Relaxed point defects in Ba2Bi2O5 (Pnma)

Each is one defect in a periodic cell, named by the atoms that it adds and removes. Nearby atoms may have rearranged, and its site needn't be the most stable one. Unless it was free, the lattice is the bulk crystal's, which may come from another functional.

One O vacancy (Ba16Bi16O39, charge +2), loosely relaxed in r2SCAN:
71
Lattice="0 6.4709 -8.1044 0 -6.4709 -8.1044 -14.7853 0 0" pbc="T T T"
O -1.373 0.12 -15.282
O -6.044 -0.095 -15.174
O -3.904 -1.558 -13.202
Ba -1.015 -1.598 -13.168
O -13.42 -0.005 -13.195
Bi -10.235 1.576 -13.172
Ba -6.523 1.611 -13.172
Bi -12.029 -1.526 -13.14
O -8.818 0.088 -13.135
O -5.902 -3.094 -11.188
Ba -8.235 -1.656 -11.177
Bi -4.524 -1.56 -11.155
O -5.973 -0.1 -11.187
Bi -2.672 1.655 -11.193
O -1.183 3.106 -11.221
O -6 3.358 -11.206
O -1.363 -3.333 -11.114
O -10.891 1.589 -11.135
O -1.324 0.107 -11.036
Ba -13.754 1.49 -10.975
O -8.761 0.068 -9.191
O -3.391 1.771 -9.185
O -8.754 3.107 -9.195
Bi -10.142 -4.834 -9.094
Ba -6.364 -4.847 -9.137
O -3.417 -4.728 -9.08
O -8.71 -3.358 -9.15
O -13.425 -3.156 -9.099
Bi -11.977 -1.706 -9.106
Ba -0.92 -1.662 -9.071
Bi -10.146 1.586 -9.12
Ba -6.373 1.623 -9.139
Bi -11.943 4.837 -9.095
Ba -0.887 4.811 -9.132
O -13.35 -0.166 -8.985
O -13.329 3.315 -9.038
Ba -13.875 -4.957 -7.189
Bi -2.762 -4.833 -7.054
O -11.362 -2.019 -7.072
Ba -8.382 -1.669 -7.141
Bi -4.667 -1.595 -7.1
O -1.427 0.148 -7.122
Ba -13.905 1.634 -7.054
Bi -2.823 1.673 -7.132
O -1.387 3.139 -7.109
O -5.98 3.377 -7.072
Ba -8.367 4.836 -7.106
O -11.323 4.926 -7.053
Bi -4.603 4.909 -7.124
O -1.295 -3.366 -7.001
O -6.044 -3.116 -7.039
O -6.095 -0.109 -7.005
O -3.912 -1.597 -5.086
Ba -1.146 -1.51 -5.07
O -13.102 -0.12 -5.119
Ba -6.345 1.706 -5.074
O -13.387 3.397 -5.083
O -8.887 -3.337 -5.031
Bi -11.614 -1.526 -5.049
O -9.866 -0.253 -5.04
Bi -10.488 1.819 -5.04
O -8.708 2.838 -5.044
Bi -4.613 -1.601 -3.058
O -6.033 -0.112 -3.141
Ba -8.278 -1.656 -3.036
O -1.386 0.123 -2.991
Ba -13.818 1.627 -3.036
Bi -2.779 1.651 -3.013
O -10.931 1.848 -2.987
O -8.787 0.094 -1.107
O -13.379 -0.149 -0.997

One O vacancy (Ba16Bi16O39, charge +1, atomic moments summing to 0.6 μB), loosely relaxed in r2SCAN:
71
Lattice="0 6.4709 -8.1044 0 -6.4709 -8.1044 -14.7853 0 0" pbc="T T T"
O -1.407 0.071 -15.271
O -6.017 -0.078 -15.134
Ba -1.004 -1.653 -13.16
Bi -11.999 -1.642 -13.17
O -3.905 -1.626 -13.188
O -13.396 -0.108 -13.186
Bi -10.283 1.61 -13.166
Ba -6.569 1.645 -13.17
O -8.852 0.136 -13.131
O -5.975 -3.093 -11.184
Ba -8.268 -1.612 -11.162
Bi -4.564 -1.593 -11.154
O -5.958 -0.081 -11.213
Bi -2.704 1.614 -11.197
O -1.221 3.066 -11.226
O -6.01 3.378 -11.214
O -1.291 -3.375 -11.086
O -10.913 1.62 -11.122
O -1.353 0.067 -11.038
Ba -13.768 1.487 -11.047
O -8.804 -3.317 -9.162
O -8.75 0.129 -9.196
O -3.411 1.793 -9.19
O -8.779 3.146 -9.178
Bi -10.159 -4.865 -9.105
Ba -6.392 -4.825 -9.12
O -3.416 -4.697 -9.071
Ba -0.877 -1.697 -9.063
Bi -11.934 -1.626 -9.11
O -13.399 -0.177 -9.089
Bi -10.159 1.622 -9.102
Ba -6.389 1.651 -9.145
O -13.361 3.284 -9.065
Bi -11.972 4.804 -9.132
Ba -0.916 4.765 -9.135
O -13.282 -3.173 -8.964
Ba -13.879 -5.037 -7.158
O -1.478 0.107 -7.168
Ba -8.373 -1.571 -7.098
Bi -4.63 -1.623 -7.118
O -11.278 -1.372 -7.081
O -5.984 -0.078 -7.079
Ba -13.91 1.574 -7.076
Bi -2.851 1.65 -7.135
O -1.38 3.09 -7.101
O -6.031 3.375 -7.053
O -11.35 4.897 -7.098
Ba -8.395 4.864 -7.09
Bi -4.625 4.88 -7.103
Bi -2.771 -4.855 -7.047
O -1.276 -3.419 -7.007
O -6.059 -3.097 -7.034
Bi -11.995 -1.658 -5.116
O -3.934 -1.602 -5.088
Ba -1.173 -1.537 -5.066
O -13.53 -0.288 -5.078
Bi -10.217 1.594 -5.057
Ba -6.508 1.64 -5.064
O -13.398 3.317 -5.112
O -8.943 -3.3 -5.048
O -8.768 0.137 -5.031
O -8.851 3.134 -5.03
Ba -8.278 -1.585 -3.058
O -5.934 -0.086 -3.066
Bi -4.574 -1.624 -3.043
O -1.427 0.098 -2.952
Ba -13.769 1.582 -3.031
O -10.877 1.602 -3.018
Bi -2.77 1.66 -3.001
O -8.733 0.125 -1.061
O -13.417 -0.189 -1.006

One Ba vacancy (Ba15Bi16O40, charge -2), loosely relaxed in r2SCAN:
71
Lattice="0 6.4709 -8.1044 0 -6.4709 -8.1044 -14.7853 0 0" pbc="T T T"
O -1.548 0.093 -15.295
O -5.963 -0.104 -15.177
O -13.53 -0.247 -13.551
O -3.938 -1.681 -13.2
Bi -12.032 -1.551 -13.196
Ba -1.002 -1.565 -13.161
O -8.703 0.127 -13.165
Bi -10.14 1.613 -13.168
Ba -6.436 1.618 -13.171
O -6.008 -3.12 -11.198
O -5.909 -0.123 -11.177
O -5.914 3.365 -11.178
O -1.329 -3.344 -11.089
Bi -4.526 -1.662 -11.149
Ba -8.264 -1.596 -11.149
O -1.8 -0.059 -11.078
O -10.608 1.589 -11.137
Bi -2.981 1.619 -11.121
O -1.783 3.287 -11.076
Ba -6.398 -4.852 -9.151
O -3.524 -4.848 -9.194
O -8.74 -3.346 -9.17
Bi -10.153 -4.852 -9.1
O -13.267 -3.17 -9.114
Bi -11.938 -1.593 -9.073
Ba -0.841 -1.547 -9.115
O -8.707 0.11 -9.116
Bi -10.129 1.614 -9.107
Ba -6.396 1.62 -9.119
O -3.593 1.622 -9.056
O -8.715 3.124 -9.129
Bi -11.931 4.827 -9.071
Ba -0.838 4.781 -9.113
O -13.394 -0.228 -8.771
O -13.387 3.462 -8.77
O -1.544 -3.326 -7.19
Ba -13.996 -4.854 -7.123
Bi -2.924 -4.851 -7.144
O -5.965 -3.13 -7.07
O -11.165 -1.656 -7.068
Ba -8.363 -1.625 -7.08
Bi -4.592 -1.589 -7.121
O -1.524 0.099 -7.087
Ba -13.966 1.617 -7.097
O -1.519 3.134 -7.087
Bi -4.593 4.824 -7.124
O -11.163 4.896 -7.065
Ba -8.363 4.857 -7.083
O -6.018 -0.102 -7.048
Bi -2.91 1.618 -7.036
O -6.021 3.34 -7.048
O -13.523 -2.996 -5.442
Bi -12.031 -1.684 -5.094
Ba -0.996 -1.675 -5.055
O -3.934 -1.557 -5.094
O -13.304 -0.06 -5.083
Bi -10.226 1.617 -5.064
Ba -6.524 1.619 -5.058
O -13.3 3.292 -5.082
O -8.709 -3.366 -5.049
O -8.805 0.114 -5.017
O -8.805 3.12 -5.017
O -6.002 -0.109 -3.094
Bi -2.717 1.617 -3.077
Ba -8.262 -1.635 -3.044
Bi -4.526 -1.572 -3.044
O -1.328 0.109 -2.98
Ba -13.728 1.616 -3.036
O -10.815 1.615 -3.021
O -8.741 0.111 -1.061
O -13.265 -0.07 -1.01

One Ba vacancy (Ba15Bi16O40, charge -1, atomic moments summing to 0.9 μB), relaxed in r2SCAN:
71
Lattice="0 6.4709 -8.1044 0 -6.4709 -8.1044 -14.7853 0 0" pbc="T T T"
O -1.549 0.092 -15.291
O -5.947 -0.101 -15.177
O -13.537 -0.24 -13.532
O -3.918 -1.693 -13.204
Ba -1.011 -1.584 -13.175
Bi -12.032 -1.546 -13.203
O -8.707 0.124 -13.162
Bi -10.14 1.613 -13.167
Ba -6.446 1.618 -13.181
O -6.009 -3.119 -11.205
Bi -4.514 -1.686 -11.156
Ba -8.255 -1.593 -11.151
O -5.855 -0.107 -11.18
O -5.859 3.348 -11.18
O -1.319 -3.343 -11.088
O -1.828 -0.059 -11.072
O -10.625 1.586 -11.141
Bi -3 1.62 -11.078
O -1.814 3.289 -11.07
Ba -6.406 -4.852 -9.151
O -3.516 -4.847 -9.196
O -8.744 -3.342 -9.174
Bi -10.15 -4.853 -9.102
O -13.277 -3.168 -9.105
Bi -11.939 -1.599 -9.069
Ba -0.852 -1.567 -9.108
O -8.716 0.106 -9.122
Bi -10.134 1.613 -9.113
Ba -6.415 1.618 -9.11
O -8.724 3.127 -9.136
Bi -11.935 4.832 -9.067
Ba -0.847 4.803 -9.105
O -3.596 1.622 -9.042
O -13.397 -0.23 -8.787
O -13.392 3.461 -8.79
Bi -2.924 -4.849 -7.151
O -1.543 -3.324 -7.188
Ba -13.995 -4.854 -7.127
O -5.95 -3.131 -7.069
O -11.173 -1.666 -7.068
Ba -8.357 -1.625 -7.08
Bi -4.589 -1.581 -7.124
O -1.509 0.106 -7.09
Ba -13.947 1.616 -7.101
O -1.505 3.128 -7.09
Bi -4.589 4.817 -7.126
O -11.172 4.902 -7.064
Ba -8.356 4.857 -7.084
O -6.018 -0.1 -7.045
Bi -2.899 1.619 -7.022
O -6.02 3.338 -7.045
O -13.532 -2.999 -5.426
Bi -12.03 -1.689 -5.1
Ba -1.007 -1.654 -5.068
O -3.916 -1.545 -5.098
O -13.296 -0.063 -5.091
Bi -10.234 1.616 -5.061
Ba -6.545 1.619 -5.06
O -13.294 3.295 -5.09
O -8.713 -3.363 -5.044
O -8.822 0.107 -5.013
O -8.823 3.127 -5.013
Bi -4.514 -1.548 -3.05
O -6.002 -0.11 -3.099
Bi -2.711 1.618 -3.079
Ba -8.251 -1.637 -3.046
O -1.319 0.108 -2.979
Ba -13.72 1.616 -3.035
O -10.831 1.615 -3.018
O -8.744 0.106 -1.065
O -13.274 -0.072 -1

One Bi vacancy (Ba16Bi15O40, charge -3), loosely relaxed in r2SCAN:
71
Lattice="0 6.4709 -8.1044 0 -6.4709 -8.1044 -14.7853 0 0" pbc="T T T"
O -1.422 0.129 -15.2
O -6.089 -0.106 -15.142
O -13.189 -0.159 -13.405
O -3.995 -1.633 -13.192
Ba -0.967 -1.594 -13.197
Bi -10.263 1.615 -13.21
Ba -6.576 1.604 -13.166
O -8.86 0.096 -13.137
Bi -12.015 -1.789 -12.873
O -6.027 -0.116 -11.178
Ba -13.751 1.632 -11.188
O -10.852 1.615 -11.186
Bi -2.775 1.639 -11.188
O -1.417 3.164 -11.228
O -5.971 3.35 -11.214
O -1.525 -3.287 -11.052
O -5.953 -3.112 -11.099
Ba -8.33 -1.626 -11.1
Bi -4.573 -1.586 -11.139
O -1.401 0.109 -11.104
Bi -10.287 -4.91 -9.187
O -3.495 1.68 -9.167
O -13.482 3.046 -9.238
O -8.765 3.152 -9.229
Ba -0.385 4.883 -9.158
Ba -6.496 -4.865 -9.104
O -3.547 -4.931 -9.124
O -8.845 -3.38 -9.122
O -13.319 -3.062 -9.081
Ba -0.78 -1.586 -9.124
O -13.291 -0.104 -9.061
O -8.884 0.177 -9.119
Ba -6.48 1.633 -9.139
Bi -10.28 1.752 -9.134
Bi -11.884 -1.594 -9.049
Ba -13.852 -4.905 -7.17
O -1.496 -3.3 -7.196
O -1.418 0.149 -7.199
Bi -2.833 -4.861 -7.109
Ba -8.439 -1.589 -7.091
Bi -4.624 -1.626 -7.126
O -6.016 -0.109 -7.124
Bi -2.79 1.674 -7.14
Ba -13.741 1.802 -7.134
O -1.405 3.18 -7.134
O -6.067 3.351 -7.09
Ba -8.566 4.787 -7.086
Bi -4.676 4.869 -7.121
O -6.035 -3.127 -7.035
O -11.26 -1.61 -6.989
O -10.989 3.884 -6.398
Bi -10.104 1.721 -5.169
O -13.381 -3.083 -5.128
Ba -0.944 -1.583 -5.127
O -3.963 -1.541 -5.096
O -13.418 -0.094 -5.135
O -8.676 0.136 -5.061
Ba -6.406 1.595 -5.05
O -8.819 -3.366 -5.043
Bi -12.01 -1.568 -4.975
O -8.554 3.066 -4.929
O -13.601 3.39 -4.945
Ba -8.302 -1.588 -3.084
O -1.427 0.113 -3.082
O -10.82 1.779 -3.135
Bi -4.539 -1.633 -3.039
O -5.958 -0.132 -3.017
Ba -13.804 1.568 -3
Bi -2.832 1.605 -3.043
O -8.83 0.09 -1.101
O -13.383 0.182 -1.029

One Bi vacancy (Ba16Bi15O40, charge -2, atomic moments summing to 0.9 μB), loosely relaxed in r2SCAN:
71
Lattice="0 6.4709 -8.1044 0 -6.4709 -8.1044 -14.7853 0 0" pbc="T T T"
O -1.396 0.132 -15.228
O -6.093 -0.111 -15.14
O -13.233 -0.144 -13.361
O -3.977 -1.633 -13.196
Ba -0.989 -1.596 -13.189
Bi -10.265 1.614 -13.207
Ba -6.577 1.602 -13.169
O -8.875 0.089 -13.137
Bi -12.022 -1.78 -12.876
O -6.018 -0.116 -11.185
Ba -13.737 1.647 -11.182
O -10.872 1.617 -11.181
Bi -2.765 1.626 -11.189
O -1.402 3.155 -11.205
O -5.957 3.345 -11.222
O -5.944 -3.114 -11.111
Ba -8.313 -1.626 -11.113
Bi -4.567 -1.585 -11.144
O -1.353 0.128 -11.107
O -1.489 -3.296 -11.046
O -13.453 3.236 -9.265
Bi -10.251 -4.897 -9.189
O -3.463 1.668 -9.163
O -8.746 3.142 -9.233
Ba -0.65 4.861 -9.174
Ba -6.47 -4.866 -9.106
O -3.519 -4.927 -9.119
O -8.834 -3.369 -9.128
O -13.321 -3.093 -9.063
Ba -0.788 -1.579 -9.118
O -13.29 -0.079 -9.059
O -8.876 0.163 -9.129
Ba -6.455 1.631 -9.14
Bi -10.25 1.739 -9.137
Bi -11.895 -1.597 -9.05
O -1.449 -3.322 -7.185
O -1.377 0.166 -7.19
Ba -13.854 -4.9 -7.133
Bi -2.818 -4.858 -7.104
Ba -8.43 -1.59 -7.086
Bi -4.625 -1.626 -7.125
O -6.016 -0.111 -7.117
Bi -2.778 1.665 -7.133
Ba -13.728 1.823 -7.118
O -1.38 3.168 -7.149
O -6.073 3.347 -7.081
Ba -8.569 4.786 -7.087
Bi -4.686 4.863 -7.12
O -6.03 -3.129 -7.031
O -11.285 -1.602 -6.993
O -11.055 3.901 -6.428
Bi -10.123 1.705 -5.161
O -13.405 -3.091 -5.147
Ba -0.964 -1.575 -5.125
O -3.941 -1.542 -5.1
O -13.43 -0.076 -5.15
O -8.703 0.13 -5.056
Ba -6.424 1.595 -5.05
O -8.83 -3.366 -5.041
Bi -12.027 -1.567 -4.984
O -8.591 3.068 -4.939
O -13.609 3.373 -4.914
Ba -8.283 -1.593 -3.084
O -1.412 0.127 -3.055
O -10.845 1.772 -3.126
Bi -4.536 -1.633 -3.047
O -5.946 -0.129 -3.025
Ba -13.806 1.576 -3.006
Bi -2.825 1.619 -3.041
O -13.39 0.004 -1.064
O -8.808 0.098 -1.107

One interstitial O atom (Ba16Bi16O41, charge -2), loosely relaxed in r2SCAN:
73
Lattice="0 6.4709 -8.1044 0 -6.4709 -8.1044 -14.7853 0 0" pbc="T T T"
O -6.12 -0.112 -15.272
O -1.412 0.168 -15.313
O -13.516 -0.076 -13.262
Bi -12.106 -1.569 -13.193
Ba -1.204 -1.561 -13.219
O -4.036 -0.243 -13.215
O -8.768 0.149 -13.152
Ba -6.348 1.513 -13.192
Bi -10.187 1.628 -13.199
Bi -4.534 -1.572 -11.432
O -10.886 1.572 -11.172
Bi -2.796 1.642 -11.208
Ba -13.827 1.654 -11.184
O -1.362 3.162 -11.169
O -5.923 3.392 -11.232
O -1.355 -3.305 -11.113
O -6.057 -3.024 -11.098
Ba -8.258 -1.574 -11.127
O -6.057 -0.121 -11.113
O -1.352 0.164 -11.102
O -8.811 3.177 -9.264
Ba -6.383 -4.809 -9.153
O -3.466 -4.822 -9.176
Ba -6.384 1.663 -9.157
O -3.47 1.667 -9.17
Bi -11.972 4.9 -9.151
Ba -0.926 4.897 -9.171
Bi -10.198 -4.814 -9.142
O -8.809 -3.304 -9.118
O -13.371 -3.073 -9.113
Bi -11.956 -1.575 -9.146
Ba -0.92 -1.574 -9.132
O -13.368 -0.074 -9.106
O -8.815 0.154 -9.118
Bi -10.199 1.671 -9.143
O -13.381 3.397 -9.129
O -1.419 3.164 -7.201
O -6.123 3.442 -7.189
Ba -8.357 4.9 -7.154
Ba -13.944 -4.813 -7.142
Bi -2.86 -4.83 -7.121
O -1.416 -3.318 -7.149
O -6.012 -3.081 -7.053
O -11.317 -1.586 -7.11
Ba -8.35 -1.573 -7.073
Bi -4.616 -1.572 -7.143
O -6.01 -0.06 -7.056
O -1.419 0.172 -7.148
Ba -13.949 1.668 -7.141
Bi -2.861 1.684 -7.12
O -11.381 4.909 -7.104
Bi -4.595 4.898 -6.89
O -13.403 -3.087 -5.151
O -13.401 -0.062 -5.157
O -13.501 3.397 -5.16
Bi -12.005 -1.575 -5.088
O -3.89 -1.57 -5.121
Ba -1.013 -1.575 -5.116
Bi -10.189 1.695 -5.096
Ba -6.353 1.822 -5.089
O -8.777 3.182 -5.053
O -4.09 3.582 -5.121
O -8.837 -3.3 -5.029
O -8.832 0.159 -5.031
Ba -8.19 -1.57 -3.103
Bi -4.524 -1.569 -3.074
O -5.923 -0.059 -3.131
O -1.357 0.162 -3.062
Ba -13.825 1.673 -3.083
Bi -2.789 1.679 -3.104
O -10.883 1.75 -3.067
O -8.81 0.149 -1.156
O -13.382 -0.069 -1.032

One interstitial O atom (Ba16Bi16O41, charge -1, atomic moments summing to 0.8 μB), loosely relaxed in r2SCAN:
73
Lattice="0 6.4709 -8.1044 0 -6.4709 -8.1044 -14.7853 0 0" pbc="T T T"
O -6.09 -0.117 -15.273
O -1.452 0.155 -15.317
O -13.513 -0.077 -13.264
Bi -12.103 -1.57 -13.192
Ba -1.14 -1.565 -13.218
O -4.031 -0.256 -13.216
O -8.745 0.154 -13.163
Bi -10.177 1.631 -13.203
Ba -6.381 1.579 -13.189
Bi -4.549 -1.573 -11.456
O -10.867 1.571 -11.177
Ba -13.818 1.653 -11.183
Bi -2.795 1.658 -11.205
O -1.363 3.164 -11.159
O -5.933 3.391 -11.23
O -1.39 -3.294 -11.109
O -6.029 -3.023 -11.1
Ba -8.29 -1.574 -11.135
O -6.033 -0.124 -11.123
O -1.383 0.153 -11.101
Ba -6.394 -4.807 -9.154
O -3.485 -4.814 -9.174
Ba -6.393 1.657 -9.162
O -3.486 1.665 -9.175
O -8.798 3.171 -9.243
Ba -0.901 4.898 -9.174
Bi -10.191 -4.805 -9.145
O -8.79 -3.302 -9.137
O -13.371 -3.074 -9.112
Bi -11.958 -1.574 -9.144
Ba -0.901 -1.573 -9.129
O -13.368 -0.072 -9.108
O -8.792 0.155 -9.136
Bi -10.191 1.662 -9.146
O -13.374 3.395 -9.128
Bi -11.967 4.9 -9.148
O -1.424 -3.314 -7.153
O -1.425 0.17 -7.155
O -1.459 3.175 -7.207
O -6.092 3.444 -7.189
Ba -8.401 4.898 -7.154
Ba -13.948 -4.813 -7.143
Bi -2.866 -4.811 -7.126
O -6.012 -3.084 -7.055
O -11.314 -1.581 -7.109
Ba -8.365 -1.573 -7.08
Bi -4.618 -1.571 -7.141
O -6.012 -0.057 -7.059
Ba -13.951 1.67 -7.143
Bi -2.868 1.665 -7.127
O -11.369 4.902 -7.1
Bi -4.616 4.897 -6.834
O -13.409 -3.086 -5.153
O -13.409 -0.06 -5.158
O -13.508 3.402 -5.16
Bi -12.012 -1.573 -5.091
O -3.904 -1.569 -5.117
Ba -1.009 -1.573 -5.114
Bi -10.178 1.694 -5.099
Ba -6.381 1.756 -5.086
O -8.747 3.173 -5.059
O -4.082 3.586 -5.113
O -8.811 -3.31 -5.03
O -8.812 0.164 -5.032
Ba -8.214 -1.571 -3.095
Bi -4.533 -1.57 -3.073
O -5.933 -0.059 -3.128
O -1.361 0.163 -3.053
Ba -13.819 1.674 -3.081
Bi -2.794 1.665 -3.098
O -10.867 1.75 -3.072
O -8.798 0.155 -1.134
O -13.376 -0.068 -1.027

One interstitial Ba atom (Ba17Bi16O40, charge +2), loosely relaxed in r2SCAN:
73
Lattice="0 6.4709 -8.1044 0 -6.4709 -8.1044 -14.7853 0 0" pbc="T T T"
O -5.989 -0.074 -15.254
O -1.248 0.114 -15.317
Ba -5.43 1.624 -13.387
Bi -10.715 1.619 -13.327
Bi -11.89 -1.722 -13.21
Ba -0.88 -1.589 -13.213
O -3.962 -1.194 -13.203
O -13.122 -0.058 -13.247
O -9.3 0.056 -13.197
Ba -8.115 1.613 -11.484
O -5.954 -3.061 -11.267
O -6.087 -0.046 -11.254
O -6.087 3.279 -11.251
O -1.349 -3.325 -11.167
Ba -8.371 -1.829 -11.194
Bi -4.608 -1.509 -11.185
O -1.261 0.112 -11.117
Ba -13.72 1.62 -11.146
O -10.883 1.62 -11.132
Bi -2.636 1.621 -11.141
O -1.262 3.131 -11.122
O -8.814 0.16 -9.262
O -8.809 3.07 -9.259
Ba -6.364 -4.856 -9.2
O -3.395 -4.855 -9.204
O -8.744 -3.37 -9.19
Bi -11.878 -1.588 -9.176
Ba -0.774 -1.615 -9.16
Bi -11.879 4.826 -9.177
Ba -0.777 4.856 -9.162
Bi -10.174 -4.854 -9.142
O -13.256 -3.119 -9.126
O -13.291 -0.096 -9.122
O -3.417 1.625 -9.139
O -13.296 3.337 -9.124
Bi -10.284 1.617 -9.032
Ba -6.161 1.62 -8.867
Ba -13.776 -4.851 -7.181
Bi -2.627 -4.849 -7.223
O -1.248 -3.342 -7.214
O -5.988 -3.159 -7.159
Ba -8.394 -1.68 -7.108
Bi -4.547 -1.681 -7.134
O -11.232 -1.47 -7.145
O -1.396 0.096 -7.148
Ba -13.873 1.622 -7.128
Bi -2.766 1.622 -7.088
O -1.396 3.147 -7.147
O -11.233 4.695 -7.147
Ba -8.395 4.913 -7.107
Bi -4.55 4.918 -7.13
O -5.921 -0.156 -6.99
O -5.924 3.393 -6.989
O -13.422 -0.118 -5.158
O -13.428 3.364 -5.156
O -9.282 -3.301 -5.095
O -13.143 -3.164 -5.14
O -3.967 -2.049 -5.102
Ba -0.877 -1.641 -5.11
Bi -11.894 -1.513 -5.106
O -8.76 0.141 -5.128
Bi -10.195 1.617 -5.147
Ba -6.471 1.618 -5.064
O -8.761 3.093 -5.127
O -5.956 -0.177 -3.168
Bi -4.608 -1.726 -3.084
Ba -8.371 -1.413 -3.091
O -1.346 0.097 -3.065
Ba -13.749 1.622 -3.091
O -10.769 1.616 -3.089
Bi -2.725 1.62 -3.129
O -8.748 0.129 -1.084
O -13.255 -0.112 -1.023

One interstitial Bi atom (Ba16Bi17O40, charge +5), loosely relaxed in r2SCAN:
73
Lattice="0 6.4709 -8.1044 0 -6.4709 -8.1044 -14.7853 0 0" pbc="T T T"
O -1.207 0.226 -15.287
O -6.018 -0.073 -15.153
O -3.937 -1.552 -13.165
Ba -1.04 -1.645 -13.177
Ba -6.449 1.6 -13.16
Bi -12.017 -1.812 -13.127
O -8.713 0.247 -13.081
Bi -10.419 1.42 -13.123
O -13.402 -0.316 -12.938
Ba -8.204 -1.639 -11.278
Ba -13.873 1.661 -11.265
O -5.982 -3.105 -11.153
O -6.033 -0.094 -11.159
O -1.38 0.219 -11.223
Bi -2.815 1.693 -11.235
O -1.382 3.182 -11.211
O -6.031 3.369 -11.195
O -1.283 -3.226 -11.059
Bi -4.607 -1.569 -11.145
O -11.032 1.603 -11.091
Bi -11.265 -1.683 -9.309
Bi -10.343 -5.053 -9.169
O -9.558 -3.071 -9.187
Ba -1.446 -1.348 -9.193
O -9.395 -0.231 -9.196
O -3.442 1.563 -9.191
O -8.717 2.955 -9.18
Bi -11.972 4.641 -9.174
Ba -6.261 -4.874 -9.115
Bi -10.31 1.663 -9.091
Ba -6.32 1.661 -9.124
O -13.399 3.169 -9.088
Ba -0.93 4.795 -9.144
O -3.16 -4.314 -8.882
O -12.639 -3.409 -8.65
O -13.63 -0.752 -8.673
O -1.482 3.158 -7.15
Ba -13.457 -5.585 -7.118
O -6.192 -3.123 -7.07
O -0.599 -3.125 -7.094
Bi -13.439 -2.13 -7.122
Ba -8.374 -1.628 -7.089
Bi -4.778 -1.625 -7.145
O -11.299 -1.44 -7.118
O -6.164 -0.099 -7.06
Ba -14.05 1.583 -7.101
Bi -2.949 1.721 -7.113
O -5.993 3.411 -7.058
Ba -8.323 4.887 -7.099
Bi -4.587 4.923 -7.091
O -11.569 5.071 -7.098
Bi -2.282 -4.539 -6.986
O -1.598 0.169 -7.038
O -12.66 -3.405 -5.569
O -13.526 -0.74 -5.55
O -4.045 -1.669 -5.142
Bi -10.359 1.661 -5.103
Ba -6.424 1.673 -5.072
O -13.409 3.157 -5.117
O -9.578 -3.093 -5.028
O -9.416 -0.216 -5.02
O -8.758 2.949 -5.048
Bi -11.313 -1.683 -4.906
Ba -1.341 -1.351 -4.904
Bi -4.613 -1.616 -3.083
O -5.983 -0.088 -3.102
O -11.005 1.604 -3.08
Ba -8.21 -1.613 -2.943
O -1.387 0.26 -2.856
Ba -13.833 1.736 -2.871
Bi -2.741 1.806 -2.862
O -13.348 -0.333 -1.298
O -8.613 0.292 -1.129

One interstitial Bi atom (Ba16Bi17O40, charge +3), loosely relaxed in r2SCAN:
73
Lattice="0 6.4709 -8.1044 0 -6.4709 -8.1044 -14.7853 0 0" pbc="T T T"
O -1.434 0.103 -15.257
O -6.022 -0.116 -15.123
Ba -1.05 -1.62 -13.192
O -13.436 -0.124 -13.155
Bi -10.41 1.518 -13.182
Ba -6.531 1.591 -13.156
Bi -12.034 -1.622 -13.141
O -3.948 -1.625 -13.132
O -8.79 0.22 -13.106
Ba -8.27 -1.61 -11.22
O -6.016 -0.112 -11.152
Bi -2.771 1.582 -11.173
O -1.381 3.111 -11.168
O -6.011 3.352 -11.196
O -1.318 -3.359 -11.103
O -6.025 -3.122 -11.147
Bi -4.61 -1.621 -11.108
O -1.323 0.123 -11.106
Ba -13.782 1.635 -11.147
O -10.993 1.648 -11.135
Bi -11.417 -1.618 -9.357
O -9.417 -3.107 -9.176
Ba -0.973 -1.612 -9.23
O -9.342 -0.106 -9.163
O -8.697 3.02 -9.19
Ba -0.955 4.852 -9.152
Bi -10.337 -4.974 -9.112
Ba -6.331 -4.892 -9.11
O -3.431 -4.806 -9.143
Ba -6.348 1.65 -9.111
O -3.434 1.565 -9.141
Bi -10.314 1.729 -9.109
O -13.413 3.369 -9.139
Bi -11.99 4.848 -9.127
O -12.96 -3.077 -8.84
O -13.027 -0.196 -8.823
O -1.261 -3.354 -7.16
O -1.267 0.115 -7.154
O -1.438 3.13 -7.153
Ba -13.863 -5.071 -7.112
Bi -2.76 -4.799 -7.117
O -6.162 -3.129 -7.057
O -11.236 -1.604 -7.086
Ba -8.427 -1.621 -7.118
Bi -4.765 -1.62 -7.142
O -6.159 -0.108 -7.056
Bi -2.765 1.562 -7.115
Ba -13.869 1.832 -7.11
O -11.381 4.845 -7.078
Bi -4.615 4.847 -7.058
Ba -8.388 4.859 -7.078
Bi -13.373 -1.623 -6.967
O -6.031 3.347 -7.016
O -12.824 -3.106 -5.293
O -12.86 -0.149 -5.308
O -4.027 -1.623 -5.125
O -9.35 -0.101 -5.055
Ba -6.542 1.642 -5.051
Bi -10.403 1.714 -5.085
O -9.38 -3.124 -5.041
Ba -1.359 -1.619 -5.037
O -8.799 3.027 -4.997
O -13.435 3.351 -5.046
Bi -11.289 -1.617 -4.741
Bi -4.607 -1.619 -3.06
O -6.002 -0.112 -3.094
O -1.379 0.122 -3.062
Bi -2.768 1.654 -3.071
Ba -8.228 -1.609 -2.956
O -10.992 1.542 -3.042
Ba -13.783 1.589 -3.046
O -8.689 0.24 -1.083
O -13.408 -0.14 -1.031
